Relaxed structures: P4/nmm CuMnAs(001) on F-43m AlP(100)

2 cells of CuMnAs(001) on 2 of AlP(100), with [1-10] along [001]; the film is strained by +2.3% and +2.3% in the plane and −2.5% along its normal. The learned potential PET-MAD placed the film on the substrate, for up to three pairs of terminations. DFT then relaxed up to 6 Å on each side of the interface, with the rest of the substrate held and the rest of the film rigid, and the same atoms of each slab alone.

The interface (14 Al, 8 As, 8 Cu, 8 Mn and 14 P atoms), relaxed in r2SCAN+rVV10:
52
Lattice="3.8633 3.8633 0 -3.8633 3.8633 0 0 0 44.8" pbc="T T F"
P -1.93 3.85 6.904
Al -3.37 3.862 8.595
Al -0.495 3.865 8.6
P 0.002 1.931 9.868
P -0.004 5.797 9.87
Al 1.933 5.763 11.246
Al 1.932 1.963 11.251
P -1.931 3.861 12.587
P 1.931 3.864 12.626
Al 0 0 13.968
Al 0 3.863 13.968
P 0 1.932 15.334
P 0 5.795 15.334
Al -1.932 1.932 16.7
Al 1.932 1.932 16.7
P -1.932 3.863 18.066
P 1.932 3.863 18.066
Al 0 0 19.431
Al 0 3.863 19.431
P 0.001 1.932 20.782
P 0 5.795 20.808
Al -1.91 1.932 22.157
Al 1.91 1.932 22.159
P -1.935 3.863 23.526
P 1.93 3.865 23.526
Al -0.003 3.922 24.881
Al -0.003 7.671 24.883
P 0.023 1.935 26.165
Cu -1.774 5.8 27.235
Cu 0.022 3.99 27.326
Cu 1.83 5.8 27.255
Cu 0.022 7.608 27.328
As -1.91 3.871 28.893
As 1.952 3.866 28.894
Mn 0.023 1.937 29.314
Mn 0.022 5.8 29.323
Mn -1.91 3.869 31.379
Mn 1.954 3.868 31.379
As 0.022 1.937 31.828
As 0.022 5.8 31.82
Cu -1.91 1.937 33.442
Cu -3.841 3.869 33.442
Cu 0.022 3.869 33.442
Cu -1.91 5.8 33.442
As -1.91 3.869 35.056
As 1.954 3.869 35.056
Mn 0.022 1.937 35.518
Mn 0.022 5.8 35.518
Mn -1.91 3.869 37.477
Mn 1.954 3.869 37.477
As 0.022 1.937 37.94
As 0.022 5.8 37.94

The strained slab of P4/nmm CuMnAs(001) alone (8 As, 8 Cu and 8 Mn atoms), relaxed in r2SCAN+rVV10:
24
Lattice="3.8633 3.8633 0 -3.8633 3.8633 0 0 0 24" pbc="T T F"
Cu -1.908 1.93 6.819
Cu -3.839 3.861 6.819
Cu 0.024 3.861 6.819
Cu -1.908 5.793 6.819
As -1.908 3.862 8.251
As 1.956 3.862 8.251
Mn 0.024 1.93 8.673
Mn 0.024 5.794 8.673
Mn -1.908 3.867 10.753
Mn 1.955 3.867 10.753
As 0.023 1.936 11.177
As 0.023 5.799 11.177
Cu -1.909 1.937 12.807
Cu -3.84 3.869 12.807
Cu 0.023 3.869 12.807
Cu -1.908 5.8 12.807
As -1.909 3.869 14.42
As 1.955 3.869 14.42
Mn 0.023 1.937 14.883
Mn 0.023 5.8 14.883
Mn -1.909 3.869 16.842
Mn 1.955 3.869 16.842
As 0.023 1.937 17.304
As 0.023 5.8 17.304

The interface (14 Al, 8 As, 8 Cu, 8 Mn and 14 P atoms), relaxed in r2SCAN+rVV10:
52
Lattice="3.8633 3.8633 0 -3.8633 3.8633 0 0 0 43.2" pbc="T T F"
P -1.929 3.616 6.963
P 1.932 4.116 6.964
Al -1.928 5.798 6.991
Al -3.862 3.863 8.371
Al 0 3.86 8.374
P 0.017 1.929 9.764
P -0.017 5.794 9.761
Al -1.929 5.796 11.139
Al 1.932 5.794 11.114
P -1.932 3.863 12.491
P 1.932 3.863 12.491
Al 0 0 13.857
Al 0 3.863 13.857
P 0 1.932 15.223
P 0 5.795 15.223
Al -1.932 1.932 16.588
Al 1.932 1.932 16.588
P -1.932 3.863 17.954
P 1.932 3.863 17.954
Al 0 3.813 19.328
Al 0 7.724 19.319
P 0.001 1.891 20.74
P 0.001 5.769 20.651
Al -1.873 5.753 22.074
Al 1.874 5.753 22.074
P -1.868 3.813 23.445
P 1.871 3.812 23.445
Cu 0.002 0.167 24.394
Al 0.001 2.803 24.537
Cu -1.919 3.672 25.779
Cu 1.922 3.672 25.779
Cu 0.002 5.607 25.826
As -1.996 5.582 27.224
As 1.999 5.582 27.224
Mn 0.002 3.578 27.614
Mn 0.002 7.551 27.635
Mn -1.909 5.53 29.713
Mn 1.914 5.53 29.713
As 0.002 3.595 30.129
As 0.002 7.466 30.136
Cu 0.002 1.663 31.76
Cu -1.929 3.594 31.76
Cu 1.934 3.594 31.76
Cu 0.002 5.526 31.76
As -1.929 5.526 33.374
As 1.934 5.526 33.374
Mn 0.002 3.594 33.836
Mn 0.002 7.458 33.836
Mn -1.929 5.526 35.795
Mn 1.934 5.526 35.795
As 0.002 3.594 36.258
As 0.002 7.458 36.258

The interface (14 Al, 8 As, 8 Cu, 8 Mn and 14 P atoms), relaxed in r2SCAN+rVV10:
52
Lattice="3.8633 3.8633 0 -3.8633 3.8633 0 0 0 43.2" pbc="T T F"
P -1.929 3.616 6.954
P 1.932 4.116 6.954
Al -1.928 5.798 6.982
Al -3.862 3.863 8.362
Al 0 3.86 8.364
P 0.017 1.929 9.755
P -0.017 5.794 9.752
Al -1.929 5.796 11.129
Al 1.932 5.794 11.104
P -1.932 3.863 12.481
P 1.932 3.863 12.481
Al 0 0 13.847
Al 0 3.863 13.847
P 0 1.932 15.213
P 0 5.795 15.213
Al -1.932 1.932 16.579
Al 1.932 1.932 16.579
P -1.932 3.863 17.945
P 1.932 3.863 17.945
Al 0 3.863 19.294
Al 3.863 3.863 19.316
P 0 1.949 20.666
P 0 5.776 20.666
Al -1.932 1.932 22.041
Al 1.931 1.932 22.041
P -2.162 3.864 23.38
P 2.159 3.864 23.38
Al -0.001 3.863 24.091
As -0.001 1.983 25.754
As -0.001 5.742 25.754
Mn -2.143 3.862 25.936
Mn 2.142 3.863 25.936
Mn -0.002 1.955 28.17
Mn -0.002 5.769 28.17
As -1.946 3.862 28.56
As 1.943 3.862 28.56
Cu 1.93 1.93 30.171
Cu -0.002 3.862 30.179
Cu 3.861 3.862 30.174
Cu 1.93 5.793 30.171
As -0.002 1.93 31.777
As -0.002 5.794 31.777
Mn -1.933 3.862 32.239
Mn 1.93 3.862 32.239
Mn -0.002 1.93 34.198
Mn -0.002 5.794 34.198
As -1.933 3.862 34.661
As 1.93 3.862 34.661
Cu 1.93 1.93 36.274
Cu -0.002 3.862 36.274
Cu 3.861 3.862 36.274
Cu 1.93 5.794 36.274

The strained slab of P4/nmm CuMnAs(001) alone (8 As, 8 Cu and 8 Mn atoms), relaxed in r2SCAN+rVV10:
24
Lattice="3.8633 3.8633 0 -3.8633 3.8633 0 0 0 24" pbc="T T F"
As -0.003 1.935 6.625
As -0.003 5.798 6.625
Mn -1.935 3.867 6.999
Mn 1.929 3.867 6.999
Mn -0.003 1.932 9.105
Mn -0.003 5.796 9.105
As -1.934 3.863 9.607
As 1.929 3.863 9.607
Cu 1.93 1.931 11.197
Cu -0.002 3.862 11.198
Cu 3.861 3.862 11.198
Cu 1.93 5.795 11.197
As -0.002 1.93 12.807
As -0.002 5.793 12.807
Mn -1.934 3.862 13.269
Mn 1.93 3.862 13.269
Mn -0.002 1.93 15.228
Mn -0.002 5.793 15.228
As -1.934 3.862 15.691
As 1.93 3.862 15.691
Cu 1.93 1.93 17.304
Cu -0.002 3.862 17.304
Cu 3.861 3.862 17.304
Cu 1.93 5.793 17.304
